Relaxed crystal structures

LaRu2Sn2 (P4/nmm), relaxed in r2SCAN:
{"group": "P4/nmm", "origin": 2, "cell": {"a": 4.613, "c": 10.371}, "sites": [["La", "2c", 0.25, 0.25, 0.2713], ["Sn", "2a", 0.75, 0.25, 0], ["Ru", "2c", 0.25, 0.25, 0.8745], ["Ru", "2b", 0.75, 0.25, 0.5], ["Sn", "2c", 0.25, 0.25, 0.6229]]}

LaY3SnSb3 (Pm-3m), relaxed in r2SCAN:
{"group": "Pm-3m", "cell": {"a": 6.313}, "sites": [["Sn", "1a", 0, 0, 0], ["Sb", "3c", 0, 0.5, 0.5], ["La", "1b", 0.5, 0.5, 0.5], ["Y", "3d", 0.5, 0, 0]]}

LaInSn3Se5 (R3m), relaxed in r2SCAN:
{"group": "R3m", "cell": {"a": 4.303, "c": 55.413}, "sites": [["La", "3a", 0, 0, 0], ["Se", "3a", 0, 0, 0.6969], ["In", "3a", 0, 0, 0.4038], ["Se", "3a", 0, 0, 0.1074], ["Sn", "3a", 0, 0, 0.8009], ["Se", "3a", 0, 0, 0.5047], ["Sn", "3a", 0, 0, 0.198], ["Se", "3a", 0, 0, 0.9024], ["Sn", "3a", 0, 0, 0.596], ["Se", "3a", 0, 0, 0.3024]]}

TlLaSn3Se5 (R3m), relaxed in r2SCAN:
{"group": "R3m", "cell": {"a": 4.312, "c": 55.793}, "sites": [["La", "3a", 0, 0, 0], ["Se", "3a", 0, 0, 0.6965], ["Tl", "3a", 0, 0, 0.4036], ["Se", "3a", 0, 0, 0.1092], ["Sn", "3a", 0, 0, 0.802], ["Se", "3a", 0, 0, 0.5059], ["Sn", "3a", 0, 0, 0.1987], ["Se", "3a", 0, 0, 0.9033], ["Sn", "3a", 0, 0, 0.5964], ["Se", "3a", 0, 0, 0.3028]]}

TlPb2LaSnSe5 (R3m), relaxed in r2SCAN:
{"group": "R3m", "cell": {"a": 4.36, "c": 55.838}, "sites": [["La", "3a", 0, 0, 0], ["Se", "3a", 0, 0, 0.6954], ["Tl", "3a", 0, 0, 0.4039], ["Se", "3a", 0, 0, 0.1077], ["Sn", "3a", 0, 0, 0.8006], ["Se", "3a", 0, 0, 0.5029], ["Pb", "3a", 0, 0, 0.1973], ["Se", "3a", 0, 0, 0.9022], ["Pb", "3a", 0, 0, 0.5967], ["Se", "3a", 0, 0, 0.3027]]}

TlPb2LaSnSe4S (R3m), relaxed in r2SCAN:
{"group": "R3m", "cell": {"a": 4.334, "c": 55.426}, "sites": [["La", "3a", 0, 0, 0], ["Se", "3a", 0, 0, 0.6958], ["Tl", "3a", 0, 0, 0.4051], ["Se", "3a", 0, 0, 0.1092], ["Sn", "3a", 0, 0, 0.8026], ["Se", "3a", 0, 0, 0.5052], ["Pb", "3a", 0, 0, 0.2002], ["S", "3a", 0, 0, 0.9036], ["Pb", "3a", 0, 0, 0.5959], ["Se", "3a", 0, 0, 0.3021]]}

KLaSn3Se5 (R3m), relaxed in r2SCAN:
{"group": "R3m", "cell": {"a": 4.318, "c": 55.887}, "sites": [["La", "3a", 0, 0, 0], ["Se", "3a", 0, 0, 0.6966], ["K", "3a", 0, 0, 0.403], ["Se", "3a", 0, 0, 0.1088], ["Sn", "3a", 0, 0, 0.8016], ["Se", "3a", 0, 0, 0.5061], ["Sn", "3a", 0, 0, 0.1987], ["Se", "3a", 0, 0, 0.9034], ["Sn", "3a", 0, 0, 0.5964], ["Se", "3a", 0, 0, 0.3031]]}

NaPb2LaSnSe5 (R3m), relaxed in r2SCAN:
{"group": "R3m", "cell": {"a": 4.331, "c": 54.045}, "sites": [["La", "3a", 0, 0, 0], ["Se", "3a", 0, 0, 0.6971], ["Na", "3a", 0, 0, 0.3983], ["Se", "3a", 0, 0, 0.0971], ["Sn", "3a", 0, 0, 0.7912], ["Se", "3a", 0, 0, 0.4958], ["Pb", "3a", 0, 0, 0.191], ["Se", "3a", 0, 0, 0.8981], ["Pb", "3a", 0, 0, 0.5935], ["Se", "3a", 0, 0, 0.3019]]}

TlPb2LaSnSe4S (P63mc), relaxed in r2SCAN:
{"group": "P6_3mc", "cell": {"a": 4.331, "c": 36.942}, "sites": [["La", "2a", 0, 0, 0], ["S", "2b", "1/3", "2/3", 0.0376], ["Tl", "2b", "1/3", "2/3", 0.6032], ["Se", "2b", "1/3", "2/3", 0.1582], ["Sn", "2a", 0, 0, 0.199], ["Se", "2b", "1/3", "2/3", 0.7515], ["Pb", "2b", "1/3", "2/3", 0.2949], ["Se", "2a", 0, 0, 0.351], ["Pb", "2b", "1/3", "2/3", 0.8945], ["Se", "2b", "1/3", "2/3", 0.4521]]}

NaPb2LaSnSe5 (Cm), relaxed in r2SCAN:
{"group": "Cm", "cell": {"a": 14.362, "b": 4.343, "c": 10.706, "beta": 119.65}, "sites": [["La", "2a", 0, 0, 0], ["Na", "2a", 0.1988, 0, 0.8037], ["Sn", "2a", 0.4031, 0, 0.6183], ["Pb", "2a", 0.5985, 0, 0.4137], ["Pb", "2a", 0.8052, 0, 0.2173], ["Se", "2a", 0.5923, 0, 0.8973], ["Se", "2a", 0.8076, 0, 0.7064], ["Se", "2a", 0.0013, 0, 0.5055], ["Se", "2a", 0.1976, 0, 0.2946], ["Se", "2a", 0.406, 0, 0.0995]]}

NaPb2LaSnSe5 (Cm), relaxed in r2SCAN:
{"group": "Cm", "cell": {"a": 13.749, "b": 6.106, "c": 9.695, "beta": 135.02}, "sites": [["La", "2a", 0, 0, 0], ["Na", "2a", 0.5946, 0, 0.3938], ["Sn", "2a", 0.1894, 0, 0.7876], ["Pb", "2a", 0.7993, 0, 0.1876], ["Pb", "2a", 0.3917, 0, 0.5892], ["Se", "2a", 0.2895, 0, 0.1804], ["Se", "2a", 0.9086, 0, 0.6105], ["Se", "2a", 0.4981, 0, -0.0064], ["Se", "2a", 0.0986, 0, 0.3907], ["Se", "2a", 0.7039, 0, 0.7983]]}

NaPb2LaSnSe5 (Cm), relaxed in SCAN:
{"group": "Cm", "cell": {"a": 13.732, "b": 6.088, "c": 9.678, "beta": 135.03}, "sites": [["La", "2a", 0, 0, 0], ["Na", "2a", 0.5917, 0, 0.3915], ["Sn", "2a", 0.1862, 0, 0.7851], ["Pb", "2a", 0.7968, 0, 0.1837], ["Pb", "2a", 0.3895, 0, 0.5875], ["Se", "2a", 0.2895, 0, 0.1807], ["Se", "2a", 0.9083, 0, 0.6093], ["Se", "2a", 0.4999, 0, -0.0051], ["Se", "2a", 0.0983, 0, 0.3903], ["Se", "2a", 0.703, 0, 0.7968]]}

NaPb2LaSnSe5 (P1), relaxed in r2SCAN:
{"group": "P1", "cell": {"a": 7.523, "b": 7.518, "c": 6.116, "alpha": 66.07, "beta": 65.98, "gamma": 80.23}, "sites": [["La", "1a", 0, 0, 0], ["Na", "1a", 0.7924, 0.6071, 0.8028], ["Pb", "1a", 0.589, 0.2159, 0.6008], ["Sn", "1a", 0.4108, 0.8167, 0.4009], ["Pb", "1a", 0.1858, 0.4125, 0.2036], ["Se", "1a", 0.3958, 0.812, 0.8772], ["Se", "1a", 0.1891, 0.3926, 0.7126], ["Se", "1a", 0.0056, 0.0046, 0.4967], ["Se", "1a", 0.7974, 0.6155, 0.2961], ["Se", "1a", 0.6006, 0.1891, 0.1065]]}

NaPb2LaSnSe5 (P1), relaxed in r2SCAN:
{"group": "P1", "cell": {"a": 7.526, "b": 7.485, "c": 12.299, "alpha": 65.93, "beta": 65.86, "gamma": 80.04}, "sites": [["La", "1a", 0, 0, 0], ["Na", "1a", -0.0002, -0.0092, 0.5092], ["La", "1a", 0.7944, 0.5912, 0.41], ["Na", "1a", 0.7932, 0.6019, 0.9004], ["Pb", "1a", 0.5954, 0.1904, 0.3071], ["Pb", "1a", 0.603, 0.2054, 0.801], ["Sn", "1a", 0.4013, 0.7935, 0.2133], ["Sn", "1a", 0.3909, 0.7994, 0.7145], ["Pb", "1a", 0.2022, 0.3977, 0.1046], ["Pb", "1a", 0.188, 0.3911, 0.6095], ["Se", "1a", 0.4033, 0.7969, 0.441], ["Se", "1a", 0.3898, 0.7945, 0.9448], ["Se", "1a", 0.1926, 0.4017, 0.3559], ["Se", "1a", 0.1931, 0.394, 0.8584], ["Se", "1a", -0.0028, -0.0171, 0.2538], ["Se", "1a", 0.0051, -0.0079, 0.758], ["Se", "1a", 0.7968, 0.6078, 0.1571], ["Se", "1a", 0.7921, 0.5969, 0.6524], ["Se", "1a", 0.603, 0.1925, 0.0556], ["Se", "1a", 0.6023, 0.1957, 0.5545]]}
